Relaxed structures: Fd-3m YRh2(110) on Ama2 Sr2GeSe4(100)

2 cells of YRh2(110) on 2 of Sr2GeSe4(100), with [001] along [001]; the film is strained by −0.2% and −0.6% in the plane and +0.5% along its normal. The learned potential PET-MAD placed the film on the substrate, for up to three pairs of terminations. DFT then relaxed up to 6 Å on each side of the interface, with the rest of the substrate held and the rest of the film rigid, and the same atoms of each slab alone.

The interface (8 Ge, 40 Rh, 32 Se, 16 Sr and 20 Y atoms), relaxed in r2SCAN+rVV10:
116
Lattice="4.2842 6.0814 0 -8.6325 6.0814 0 0 0 48" pbc="T T F"
Sr -8.513 6.021 7.293
Se 1.458 6.851 7.531
Se -5.486 6.53 7.609
Se -2.142 7.583 9.086
Se -2.486 4.255 9.311
Ge -4.462 7.771 9.346
Se -4.857 10.132 9.425
Se 0.225 1.731 9.538
Ge -2.149 1.953 9.461
Sr 0.637 4.69 9.595
Sr -5.51 4.27 9.82
Se -5.17 6.9 11.435
Se 1.234 7.047 11.435
Sr -2.142 6.195 11.906
Sr -4.351 12.145 11.984
Se -0.351 3.495 12.61
Se -2.526 9.577 12.61
Sr -2.434 2.212 14.558
Ge -6.107 4.638 14.558
Ge 0.352 4.638 14.558
Se -3.778 5.083 14.558
Se 2.68 5.083 14.558
Se -7.174 6.765 14.558
Se -0.715 6.765 14.558
Sr -4.608 8.293 14.558
Se -0.351 3.495 16.507
Se -2.526 9.577 16.507
Sr 0.001 0.002 17.132
Sr -2.173 6.083 17.132
Se -5.223 6.927 17.757
Se 1.236 6.927 17.757
Se 0.153 1.604 19.706
Ge -2.209 1.893 19.706
Se -2.574 4.235 19.706
Sr -5.73 4.534 19.706
Sr 0.728 4.534 19.706
Se -2.021 7.685 19.706
Ge -4.383 7.974 19.706
Se -4.748 10.316 19.706
Se -5.223 6.927 21.654
Se 1.236 6.927 21.654
Sr 0.153 0.314 22.382
Sr -1.951 6.663 22.512
Se 0.287 3.458 22.933
Se -2.807 9.768 23.165
Sr -2.365 2.749 23.958
Sr -5.66 8.886 24.2
Se -3.961 5.375 24.402
Se 2.76 5.818 25.056
Se -0.596 7.848 25.238
Ge -1.553 10.122 25.235
Se -6.807 7.035 26.502
Ge 0.838 5.133 26.691
Sr -2.5 6.292 26.811
Se -1.933 3.214 26.89
Se -4.056 8.984 27.055
Rh 0.709 7.491 27.445
Rh -2.475 10.763 27.378
Y -0.704 0.507 27.585
Y -4.594 3.771 28.817
Rh 1.433 5.444 29.023
Rh -5.059 10.06 28.975
Y -5.788 7.118 29.063
Rh -2.889 8.426 29.134
Y -0.988 3.875 29.315
Rh -0.815 6.898 29.4
Rh 1.51 7.784 30.237
Rh -3.006 6.143 30.299
Rh -2.831 10.864 30.277
Rh 1.604 3.321 30.504
Y 3.259 5.744 31.388
Y -4.443 8.623 31.627
Rh -0.625 2.514 31.747
Rh -2.85 3.958 31.665
Rh -5.019 5.473 31.709
Rh -7.117 7.057 31.715
Y -1.205 8.58 31.729
Y -0.066 5.552 31.798
Rh 1.471 7.75 32.923
Rh -2.911 10.791 32.925
Rh -2.852 6.254 32.995
Rh 1.521 3.249 33.071
Y -0.114 0.957 34.32
Y -4.43 3.998 34.32
Y -1.2 4 34.32
Rh 1.485 5.519 34.32
Y -5.516 7.04 34.32
Rh -0.672 7.039 34.32
Rh -2.831 8.559 34.32
Rh -4.988 10.08 34.32
Rh 1.492 7.818 35.604
Rh -2.825 10.858 35.604
Rh 1.496 3.239 35.701
Rh -2.82 6.279 35.701
Y -0.137 5.503 36.945
Y -4.453 8.544 36.945
Rh -0.655 2.456 37.012
Rh -2.828 3.988 37.012
Rh -4.971 5.496 37.012
Y 3.106 5.523 36.954
Rh -7.144 7.029 37.012
Y -1.211 8.564 36.954
Rh 1.463 7.768 38.202
Rh -2.854 10.808 38.202
Rh 1.45 3.171 38.416
Rh -2.866 6.211 38.416
Rh 1.486 5.509 39.469
Rh -0.673 7.027 39.467
Rh -2.83 8.549 39.469
Rh -4.989 10.067 39.467
Y -1.163 4.04 39.622
Y -5.479 7.08 39.622
Y -0.228 0.782 39.766
Y -4.544 3.823 39.766
Rh -2.656 1.915 40.716
Rh -6.972 4.955 40.716

The strained slab of Fd-3m YRh2(110) alone (40 Rh and 20 Y atoms), relaxed in r2SCAN+rVV10:
60
Lattice="4.2842 6.0814 0 -8.6325 6.0814 0 0 0 25.92" pbc="T T F"
Rh -2.673 1.928 6.539
Rh -6.989 4.967 6.54
Y -0.244 0.793 7.517
Y -4.561 3.834 7.516
Y -1.18 4.049 7.661
Y -5.496 7.09 7.661
Rh 1.475 5.538 7.822
Rh -0.673 7.049 7.821
Rh -2.841 8.579 7.822
Rh -4.989 10.09 7.821
Rh 1.447 3.197 8.924
Rh -2.869 6.237 8.924
Rh 1.465 7.807 9.08
Rh -2.852 10.848 9.08
Rh -0.674 2.483 10.312
Rh -2.83 4.001 10.313
Rh -4.99 5.524 10.313
Y -0.149 5.518 10.308
Y 3.089 5.529 10.317
Rh -7.146 7.042 10.312
Y -4.465 8.559 10.308
Y -1.227 8.57 10.317
Rh 1.483 3.251 11.62
Rh -2.833 6.291 11.62
Rh 1.45 7.787 11.646
Rh -2.866 10.828 11.646
Y -0.127 0.967 12.968
Y -4.443 4.007 12.968
Y -1.213 4.009 12.969
Rh 1.472 5.528 12.969
Y -5.529 7.05 12.969
Rh -0.685 7.049 12.968
Rh -2.845 8.569 12.969
Rh -5.002 10.089 12.968
Rh 1.482 3.248 14.35
Rh -2.834 6.289 14.35
Rh 1.478 7.827 14.252
Rh -2.838 10.868 14.252
Y -0.15 5.513 15.593
Y 3.092 5.532 15.603
Y -4.467 8.554 15.593
Y -1.224 8.573 15.603
Rh -0.668 2.465 15.66
Rh -2.841 3.997 15.661
Rh -4.985 5.506 15.66
Rh -7.158 7.038 15.661
Rh 1.449 7.777 16.851
Rh -2.867 10.818 16.851
Rh 1.437 3.18 17.064
Rh -2.879 6.221 17.064
Rh 1.473 5.518 18.117
Rh -0.686 7.036 18.116
Rh -2.843 8.559 18.117
Rh -5.003 10.077 18.116
Y -1.176 4.049 18.271
Y -5.492 7.09 18.271
Y -0.241 0.791 18.415
Y -4.557 3.832 18.415
Rh -2.669 1.924 19.365
Rh -6.985 4.965 19.365

The interface (8 Ge, 40 Rh, 32 Se, 16 Sr and 20 Y atoms), relaxed in r2SCAN+rVV10:
116
Lattice="4.2842 6.0814 0 -8.6325 6.0814 0 0 0 46.08" pbc="T T F"
Sr -8.513 6.021 6.734
Se 1.458 6.851 6.972
Se -5.486 6.53 7.05
Se -2.142 7.583 8.528
Se -2.486 4.255 8.753
Ge -4.462 7.771 8.787
Ge -2.149 1.953 8.902
Se -4.857 10.132 8.867
Se 0.225 1.731 8.98
Sr 0.637 4.69 9.036
Sr -5.51 4.27 9.261
Se -5.17 6.9 10.876
Se 1.234 7.047 10.876
Sr -2.142 6.195 11.347
Sr -4.351 12.145 11.426
Se -0.351 3.495 12.052
Se -2.526 9.577 12.052
Sr -2.434 2.212 14
Ge -6.107 4.638 14
Ge 0.352 4.638 14
Se -3.778 5.083 14
Se 2.68 5.083 14
Se -7.174 6.765 14
Se -0.715 6.765 14
Sr -4.608 8.293 14
Se -0.351 3.495 15.948
Se -2.526 9.577 15.948
Sr 0.001 0.002 16.573
Sr -2.173 6.083 16.573
Se -5.223 6.927 17.199
Se 1.236 6.927 17.199
Se 0.153 1.604 19.147
Ge -2.209 1.893 19.147
Se -2.574 4.235 19.147
Sr -5.73 4.534 19.147
Sr 0.728 4.534 19.147
Se -2.021 7.685 19.147
Ge -4.383 7.974 19.147
Se -4.748 10.316 19.147
Se -5.223 6.927 21.095
Se 1.236 6.927 21.095
Sr -1.902 6.044 21.714
Sr 0.09 0.176 21.793
Se -0.07 3.504 22.083
Se -2.984 8.874 23.075
Se -4.056 4.404 23.207
Sr -6.09 9.013 23.246
Sr -2.032 2.448 23.918
Se 2.507 5.626 24.208
Se -6.82 6.386 24.588
Ge -1.663 10.119 24.704
Sr -3.813 6.685 25.142
Se 0.107 7.715 25.94
Ge -1.062 5.414 26.036
Se -4.474 9.564 26.627
Se -0.377 1.878 26.678
Y 2.084 5.555 26.895
Y -7.132 5.95 27.431
Y -1.841 8.738 27.763
Rh -0.169 4.191 27.862
Rh -6.64 8.801 27.855
Y -2.768 2.816 28.015
Rh -2.433 5.731 27.983
Rh -4.475 7.26 28.043
Rh -4.609 4.952 29.075
Rh -4.457 9.687 29.13
Rh -0.139 1.887 29.216
Rh -0.207 6.477 29.171
Y 1.556 4.32 30.276
Y -6.15 7.286 30.404
Rh -0.204 8.791 30.436
Y -2.901 7.325 30.514
Rh 1.973 7.301 30.477
Rh -2.359 10.314 30.493
Rh -4.489 11.862 30.548
Y -1.708 4.277 30.573
Rh -4.461 5.024 31.724
Rh -4.535 9.518 31.745
Rh -0.135 2.026 31.783
Rh -0.178 6.51 31.765
Y -2.854 2.73 33.114
Rh -0.169 4.249 33.114
Y -7.17 5.771 33.114
Rh -2.326 5.769 33.114
Y 2.516 5.769 33.114
Rh -4.486 7.29 33.114
Rh -6.643 8.81 33.114
Y -1.8 8.81 33.114
Rh -0.161 1.969 34.443
Rh -4.477 5.01 34.443
Rh -0.177 6.53 34.443
Rh -4.493 9.571 34.443
Y -1.792 4.237 35.824
Y 1.453 4.261 35.824
Y -6.108 7.278 35.824
Y -2.863 7.302 35.824
Rh 1.975 7.289 35.802
Rh -0.185 8.809 35.803
Rh -2.341 10.33 35.802
Rh -4.502 11.85 35.803
Rh -0.177 1.942 37.077
Rh -4.493 4.982 37.077
Rh -0.158 6.554 37.075
Rh -4.474 9.595 37.075
Rh -0.168 4.248 38.376
Rh -2.325 5.764 38.372
Rh -4.484 7.289 38.376
Rh -6.641 8.805 38.372
Y -2.782 2.829 38.662
Y 2.444 5.665 38.663
Y -7.098 5.87 38.662
Y -1.872 8.706 38.663
Rh -0.264 1.82 39.587
Rh -4.581 4.861 39.587
Rh -0.069 6.683 39.584
Rh -4.385 9.724 39.584

The strained slab of Fd-3m YRh2(110) alone (40 Rh and 20 Y atoms), relaxed in r2SCAN+rVV10:
60
Lattice="4.2842 6.0814 0 -8.6325 6.0814 0 0 0 25.6" pbc="T T F"
Y -2.694 2.805 6.953
Y 2.488 5.577 6.954
Y -7.01 5.846 6.953
Y -1.828 8.618 6.954
Rh -0.103 4.191 7.062
Rh -2.262 5.711 7.061
Rh -4.419 7.232 7.062
Rh -6.578 8.752 7.061
Rh -0.133 1.858 8.121
Rh -4.45 4.899 8.121
Rh -0.075 6.525 8.121
Rh -4.392 9.566 8.121
Rh 2.038 7.232 9.484
Rh -0.121 8.753 9.485
Rh -2.279 10.273 9.484
Rh -4.437 11.794 9.485
Y -1.706 4.211 9.565
Y 1.496 4.173 9.566
Y -2.82 7.213 9.566
Y -6.022 7.252 9.565
Rh -0.085 1.929 10.789
Rh -4.401 4.97 10.789
Rh -0.125 6.455 10.789
Rh -4.441 9.496 10.789
Y -2.791 2.673 12.154
Rh -0.106 4.192 12.155
Y -7.107 5.714 12.154
Rh -2.263 5.713 12.154
Y 2.579 5.712 12.154
Rh -4.422 7.233 12.155
Rh -6.579 8.754 12.154
Y -1.737 8.753 12.154
Rh -0.098 1.913 13.483
Rh -4.414 4.953 13.483
Rh -0.114 6.473 13.483
Rh -4.43 9.514 13.483
Rh 2.038 7.232 14.842
Rh -0.122 8.753 14.843
Rh -2.278 10.273 14.842
Rh -4.438 11.793 14.843
Y -1.729 4.181 14.864
Y 1.516 4.205 14.864
Y -6.045 7.221 14.864
Y -2.8 7.245 14.864
Rh -0.114 1.885 16.118
Rh -4.43 4.926 16.118
Rh -0.095 6.497 16.115
Rh -4.411 9.538 16.115
Rh -0.105 4.191 17.416
Rh -2.262 5.707 17.412
Rh -4.421 7.232 17.416
Rh -6.578 8.748 17.412
Y -2.719 2.773 17.702
Y 2.507 5.608 17.703
Y -7.035 5.814 17.702
Y -1.809 8.649 17.703
Rh -0.201 1.763 18.627
Rh -4.518 4.804 18.627
Rh -0.006 6.627 18.625
Rh -4.322 9.667 18.625

The interface (8 Ge, 40 Rh, 32 Se, 16 Sr and 20 Y atoms), relaxed in r2SCAN+rVV10:
116
Lattice="4.2842 6.0814 0 -8.6325 6.0814 0 0 0 46.08" pbc="T T F"
Sr -8.513 6.021 6.846
Se 1.458 6.851 7.084
Se -5.486 6.53 7.162
Se -2.142 7.583 8.64
Se -2.486 4.255 8.864
Ge -4.462 7.771 8.899
Ge -2.149 1.953 9.014
Se -4.857 10.132 8.979
Se 0.225 1.731 9.091
Sr 0.637 4.69 9.148
Sr -5.51 4.27 9.373
Se -5.17 6.9 10.988
Se 1.234 7.047 10.988
Sr -2.142 6.195 11.459
Sr -4.351 12.145 11.538
Se -0.351 3.495 12.164
Se -2.526 9.577 12.164
Sr -2.434 2.212 14.112
Ge -6.107 4.638 14.112
Ge 0.352 4.638 14.112
Se -3.778 5.083 14.112
Se 2.68 5.083 14.112
Se -7.174 6.765 14.112
Se -0.715 6.765 14.112
Sr -4.608 8.293 14.112
Se -0.351 3.495 16.06
Se -2.526 9.577 16.06
Sr 0.001 0.002 16.685
Sr -2.173 6.083 16.685
Se -5.223 6.927 17.311
Se 1.236 6.927 17.311
Se 0.153 1.604 19.259
Ge -2.209 1.893 19.259
Se -2.574 4.235 19.259
Sr -5.73 4.534 19.259
Sr 0.728 4.534 19.259
Se -2.021 7.685 19.259
Ge -4.383 7.974 19.259
Se -4.748 10.316 19.259
Se -5.223 6.927 21.207
Se 1.236 6.927 21.207
Sr -2.013 6.215 21.889
Sr 0.069 0.298 21.97
Se -2.907 9.758 22.095
Se 0.137 3.437 22.529
Se -3.823 4.321 23.469
Sr -5.383 8.752 23.651
Ge -6.108 4.33 24.071
Ge 0.608 4.717 24.555
Sr -2.355 2.088 24.666
Se -0.693 6.657 24.692
Se 2.951 5.354 24.962
Se -6.635 6.429 25.108
Se -2.882 8.932 25.645
Sr -3.335 5.851 26.052
Se 0.02 3.214 26.381
Rh 2.514 5.008 27.395
Rh -6.2 6.352 27.504
Rh -2.085 3.294 27.581
Rh -1.746 7.998 27.58
Y -3.659 10.071 28.244
Y 0.783 7.017 28.526
Y -0.171 1.086 28.553
Rh 0.267 4.087 28.709
Y -4.672 4.112 28.831
Rh -6.154 8.712 28.829
Rh -1.88 5.646 28.895
Rh -4.037 7.156 28.859
Rh 2.386 4.93 30.096
Rh -6.221 6.41 30.114
Rh -1.876 3.365 30.154
Rh -1.907 7.936 30.16
Y 0.818 2.6 31.341
Y -4.571 8.788 31.292
Y -3.511 5.687 31.409
Y -0.25 5.687 31.377
Rh 2.411 7.184 31.413
Rh 0.263 8.716 31.425
Rh -1.918 10.235 31.426
Rh -4.074 11.756 31.378
Rh -1.876 3.391 32.74
Rh 2.424 4.912 32.739
Rh -6.192 6.432 32.74
Rh -1.892 7.952 32.739
Y -0.253 1.111 34.069
Y -4.569 4.152 34.069
Rh 0.275 4.151 34.069
Rh -1.884 5.671 34.069
Rh -4.041 7.191 34.069
Y 0.801 7.191 34.069
Rh -6.2 8.711 34.069
Y -3.515 10.232 34.069
Rh -1.875 3.386 35.441
Rh 2.426 4.914 35.44
Rh -6.191 6.426 35.441
Rh -1.89 7.954 35.44
Y 0.834 2.642 36.644
Y -3.483 5.683 36.644
Y -0.275 5.654 36.643
Y -4.591 8.695 36.643
Rh 0.263 8.702 36.745
Rh -4.053 11.743 36.745
Rh 2.427 7.189 36.751
Rh -1.889 10.229 36.751
Rh -1.899 3.35 38.12
Rh 2.456 4.944 38.119
Rh -6.215 6.39 38.12
Rh -1.861 7.984 38.119
Rh 0.28 4.139 39.18
Rh -1.873 5.667 39.182
Y 0.732 7.074 39.246
Rh -4.036 7.18 39.18
Rh -6.189 8.708 39.182
Y -3.584 10.114 39.246
Y -0.163 1.217 39.252
Y -4.48 4.258 39.252

The strained slab of Fd-3m YRh2(110) alone (40 Rh and 20 Y atoms), relaxed in r2SCAN+rVV10:
60
Lattice="4.2842 6.0814 0 -8.6325 6.0814 0 0 0 25.6" pbc="T T F"
Rh -1.96 3.259 6.947
Rh 2.5 5.007 6.946
Rh -6.277 6.3 6.947
Rh -1.816 8.048 6.946
Y -0.202 1.172 7.924
Y -4.518 4.213 7.923
Y 0.741 7.094 7.923
Y -3.575 10.134 7.922
Rh 0.27 4.134 8.209
Rh -1.888 5.654 8.209
Rh -4.046 7.175 8.209
Rh -6.204 8.695 8.209
Rh -1.901 3.344 9.493
Rh 2.441 4.923 9.492
Rh -6.217 6.385 9.492
Rh -1.876 7.964 9.492
Y 0.806 2.604 10.722
Y -3.51 5.645 10.722
Y -0.267 5.664 10.722
Y -4.583 8.705 10.722
Rh 2.412 7.175 10.79
Rh 0.254 8.695 10.79
Rh -1.904 10.215 10.79
Rh -4.062 11.736 10.791
Rh -1.88 3.374 12.113
Rh 2.42 4.894 12.113
Rh -6.197 6.415 12.113
Rh -1.897 7.935 12.113
Y -0.258 1.094 13.443
Y -4.574 4.135 13.443
Rh 0.27 4.134 13.443
Rh -1.889 5.654 13.443
Rh -4.046 7.174 13.443
Y 0.796 7.174 13.443
Rh -6.205 8.694 13.443
Y -3.52 10.214 13.443
Rh -1.879 3.369 14.815
Rh 2.422 4.897 14.814
Rh -6.196 6.409 14.815
Rh -1.894 7.937 14.814
Y 0.829 2.625 16.017
Y -0.28 5.637 16.016
Y -3.487 5.666 16.017
Y -4.596 8.678 16.016
Rh 2.423 7.171 16.124
Rh 0.258 8.685 16.119
Rh -1.894 10.212 16.124
Rh -4.058 11.726 16.119
Rh -1.903 3.333 17.493
Rh 2.451 4.927 17.493
Rh -6.22 6.373 17.493
Rh -1.865 7.967 17.493
Y -0.168 1.2 18.625
Rh 0.275 4.122 18.554
Y -4.484 4.241 18.625
Rh -1.878 5.65 18.556
Y 0.728 7.057 18.619
Rh -4.041 7.163 18.554
Rh -6.194 8.691 18.556
Y -3.588 10.097 18.619
